Relaxed crystal structures

CuNbS2 (P63/mmc), relaxed in r2SCAN:
{"group": "P6_3/mmc", "cell": {"a": 3.417, "c": 12.236}, "sites": [["Cu", "2a", 0, 0, 0], ["Nb", "2b", 0, 0, 0.25], ["S", "4f", "1/3", "2/3", 0.1222]]}

TlNbS2 (P63/mmc), relaxed in r2SCAN:
{"group": "P6_3/mmc", "cell": {"a": 3.402, "c": 16.616}, "sites": [["Tl", "2a", 0, 0, 0], ["Nb", "2b", 0, 0, 0.25], ["S", "4f", "1/3", "2/3", 0.1572]]}

InNbTe2 (P63/mmc), relaxed in r2SCAN:
{"group": "P6_3/mmc", "cell": {"a": 3.767, "c": 17.745}, "sites": [["In", "2a", 0, 0, 0], ["Nb", "2b", 0, 0, 0.25], ["Te", "4f", "1/3", "2/3", 0.1495]]}

CsNbSe2 (P63/mmc), relaxed in r2SCAN:
{"group": "P6_3/mmc", "cell": {"a": 3.668, "c": 17.52}, "sites": [["Cs", "2a", 0, 0, 0], ["Nb", "2b", 0, 0, 0.25], ["Se", "4f", "1/3", "2/3", 0.1584]]}

ScNbAs2 (P63/mmc), relaxed in r2SCAN:
{"group": "P6_3/mmc", "cell": {"a": 3.668, "c": 13.225}, "sites": [["Sc", "2a", 0, 0, 0], ["Nb", "2b", 0, 0, 0.25], ["As", "4f", "1/3", "2/3", 0.1294]]}
